Relaxed structures: Pmmn CuTe(001) on I-4 ZnIn2Te4(100)

6 cells of CuTe(001) on 1 of ZnIn2Te4(100), with [100] along [010]; the film is strained by +3.6% and −3.7% in the plane and −0.3% along its normal. The learned potential PET-MAD placed the film on the substrate, for up to three pairs of terminations. DFT then relaxed up to 6 Å on each side of the interface, with the rest of the substrate held and the rest of the film rigid, and the same atoms of each slab alone.

The interface (24 Cu, 16 In, 56 Te and 8 Zn atoms), relaxed in r2SCAN+rVV10:
104
Lattice="6.1529 0 0 0 12.3832 0 0 0 53.76" pbc="T T F"
Te 4.676 10.902 7.413
Te 1.627 7.568 7.479
In 0.036 9.179 8.983
Zn 2.68 6.663 9.572
In 3.502 11.873 9.627
Te 1.449 4.566 10.561
Te 4.843 1.67 10.691
Te 4.487 7.923 10.922
Te 1.483 10.669 11.018
Zn 0.001 0.03 12.355
In 3.058 3.113 12.35
In 6.142 6.186 12.354
Te 4.524 10.746 13.656
Te 1.766 7.829 13.793
Te 1.31 1.637 13.975
Te 4.705 4.555 14.112
In 3.076 0 15.422
Zn 3.076 6.192 15.422
In 0 9.287 15.422
Te 1.447 4.555 16.732
Te 4.843 1.637 16.87
Te 4.387 7.829 17.051
Te 1.629 10.746 17.188
Zn 0 0 18.499
In 3.076 3.096 18.499
In 0 6.192 18.499
Te 4.524 10.746 19.809
Te 1.766 7.829 19.946
Te 1.31 1.637 20.128
Te 4.705 4.555 20.265
In 3.076 0 21.575
Zn 3.076 6.192 21.575
In 0 9.287 21.575
Te 1.447 4.555 22.886
Te 4.843 1.637 23.022
Te 4.387 7.829 23.204
Te 1.629 10.746 23.341
Zn 0 0 24.652
In 3.076 3.096 24.652
In 0 6.192 24.652
Te 4.524 10.746 25.962
Te 1.766 7.829 26.099
Te 1.31 1.637 26.281
Te 4.705 4.555 26.418
Zn 3.08 6.229 27.726
In 0.01 9.295 27.72
In 3.076 12.365 27.729
Te 1.614 4.455 29.039
Te 4.729 1.74 29.136
Te 4.4 7.863 29.391
Te 1.615 10.734 29.518
In 5.766 5.67 30.431
Zn 0.354 0.449 30.468
In 3.04 2.974 31.113
Te 1.478 1.284 32.555
Te 4.496 4.782 32.633
Te 6.152 11.316 35.646
Te 0.007 3.055 35.694
Te 3.075 3.054 35.705
Te 3.061 7.182 35.659
Te 6.142 7.173 35.651
Te 3.074 11.312 35.651
Cu 3.079 9.249 37.243
Cu 6.145 9.246 37.236
Cu -0.001 0.981 37.263
Cu 3.076 0.982 37.265
Cu 3.086 5.123 37.269
Cu 6.135 5.126 37.268
Cu 1.5 3.055 37.919
Cu 4.643 3.055 37.918
Cu 1.534 7.184 37.873
Cu 4.611 7.184 37.881
Cu 1.535 11.307 37.871
Cu 4.614 11.306 37.87
Te 1.542 0.976 39.482
Te 4.609 0.974 39.481
Te 1.537 5.136 39.481
Te 4.604 5.132 39.495
Te 1.533 9.246 39.458
Te 4.611 9.248 39.463
Te 3.073 3.056 42.68
Te 6.15 3.056 42.68
Te 3.073 7.184 42.68
Te 6.15 7.184 42.68
Te 3.073 11.312 42.68
Te 6.15 11.312 42.68
Cu 0.01 0.994 44.27
Cu 3.086 0.994 44.27
Cu 0.01 5.122 44.27
Cu 3.086 5.122 44.27
Cu 0.01 9.249 44.27
Cu 3.086 9.249 44.27
Cu 1.541 3.049 44.911
Cu 4.617 3.049 44.911
Cu 1.541 7.176 44.911
Cu 4.617 7.176 44.911
Cu 1.541 11.304 44.911
Cu 4.617 11.304 44.911
Te 1.535 0.985 46.511
Te 4.612 0.985 46.511
Te 1.535 5.112 46.511
Te 4.612 5.112 46.511
Te 1.535 9.24 46.511
Te 4.612 9.24 46.511

The strained slab of Pmmn CuTe(001) alone (24 Cu and 24 Te atoms), relaxed in r2SCAN+rVV10:
48
Lattice="6.1529 0 0 0 12.3832 0 0 0 24" pbc="T T F"
Te 3.068 3.052 6.618
Te 6.145 3.052 6.618
Te 3.068 7.18 6.618
Te 6.145 7.18 6.618
Te 3.068 11.307 6.618
Te 6.145 11.307 6.618
Cu 3.068 0.988 8.207
Cu 6.144 0.988 8.207
Cu 3.068 5.116 8.207
Cu 6.144 5.116 8.207
Cu 3.068 9.243 8.207
Cu 6.144 9.243 8.207
Cu 1.53 3.052 8.839
Cu 4.606 3.052 8.839
Cu 1.53 7.18 8.839
Cu 4.606 7.18 8.839
Cu 1.53 11.307 8.839
Cu 4.606 11.307 8.839
Te 1.53 0.989 10.419
Te 4.607 0.989 10.419
Te 1.53 5.116 10.419
Te 4.607 5.116 10.419
Te 1.53 9.244 10.419
Te 4.607 9.244 10.419
Te 3.07 3.058 13.527
Te 6.147 3.058 13.527
Te 3.07 7.186 13.527
Te 6.147 7.186 13.527
Te 3.07 11.314 13.527
Te 6.147 11.314 13.527
Cu 0.007 0.996 15.117
Cu 3.083 0.996 15.117
Cu 0.007 5.124 15.117
Cu 3.083 5.124 15.117
Cu 0.007 9.251 15.117
Cu 3.083 9.251 15.117
Cu 1.538 3.051 15.758
Cu 4.615 3.051 15.758
Cu 1.538 7.178 15.758
Cu 4.615 7.178 15.758
Cu 1.538 11.306 15.758
Cu 4.615 11.306 15.758
Te 1.533 0.987 17.357
Te 4.609 0.987 17.357
Te 1.533 5.114 17.357
Te 4.609 5.114 17.357
Te 1.533 9.242 17.357
Te 4.609 9.242 17.357
